Relaxed crystal structures

TlBi (P-6m2), relaxed in r2SCAN+rVV10:
{"group": "P-6m2", "cell": {"a": 5.622, "c": 6.771}, "sites": [["Tl", "2g", 0, 0, 0.2558], ["Tl", "1d", "1/3", "2/3", 0.5], ["Bi", "1c", "1/3", "2/3", 0], ["Bi", "1e", "2/3", "1/3", 0], ["Bi", "1f", "2/3", "1/3", 0.5]]}

TlBi (P3m1), relaxed in r2SCAN+rVV10:
{"group": "P3m1", "cell": {"a": 5.595, "c": 6.969}, "sites": [["Tl", "1a", 0, 0, 0.256], ["Tl", "1a", 0, 0, 0.7491], ["Tl", "1b", "1/3", "2/3", 0.4978], ["Bi", "1b", "1/3", "2/3", 0.969], ["Bi", "1c", "2/3", "1/3", 0.0371], ["Bi", "1c", "2/3", "1/3", 0.4814]]}

TlBi (Pmma), relaxed in r2SCAN+rVV10:
{"group": "Pmma", "cell": {"a": 4.735, "b": 5.444, "c": 4.883}, "sites": [["Tl", "2e", 0.25, 0, 0.2397], ["Bi", "2f", 0.25, 0.5, 0.7165]]}

TlBi (I41/amd), relaxed in r2SCAN+rVV10:
{"group": "I4_1/amd", "origin": 1, "cell": {"a": 5.135, "c": 9.283}, "sites": [["Tl", "4a", 0, 0, 0], ["Bi", "4b", 0, 0, 0.5]]}

TlBi (P-6m2), relaxed in r2SCAN+rVV10:
{"group": "P-6m2", "cell": {"a": 5.821, "c": 6.428}, "sites": [["Tl", "1a", 0, 0, 0], ["Tl", "1b", 0, 0, 0.5], ["Tl", "1c", "1/3", "2/3", 0], ["Bi", "1d", "1/3", "2/3", 0.5], ["Bi", "1e", "2/3", "1/3", 0], ["Bi", "1f", "2/3", "1/3", 0.5]]}

TlBi (P63/mmc), relaxed in r2SCAN+rVV10:
{"group": "P6_3/mmc", "cell": {"a": 5.643, "c": 13.548}, "sites": [["Tl", "4e", 0, 0, 0.1269], ["Tl", "2d", "1/3", "2/3", 0.75], ["Bi", "2c", "1/3", "2/3", 0.25], ["Bi", "4f", "1/3", "2/3", 0.0078]]}

TlBi (P21/m), relaxed in r2SCAN+rVV10:
{"group": "P2_1/m", "cell": {"a": 3.365, "b": 5.661, "c": 6.507, "beta": 91.82}, "sites": [["Tl", "2e", 0.4049, 0.25, 0.1372], ["Bi", "2e", 0.0089, 0.25, 0.6292]]}

TlBi (P21/m), relaxed in r2SCAN+rVV10:
{"group": "P2_1/m", "cell": {"a": 6.615, "b": 5.663, "c": 6.712, "beta": 91.21}, "sites": [["Tl", "2e", 0.1218, 0.25, 0.2023], ["Tl", "2e", 0.1409, 0.25, 0.7028], ["Bi", "2e", 0.6249, 0.25, 0.5186], ["Bi", "2e", 0.6246, 0.25, 0.9856]]}
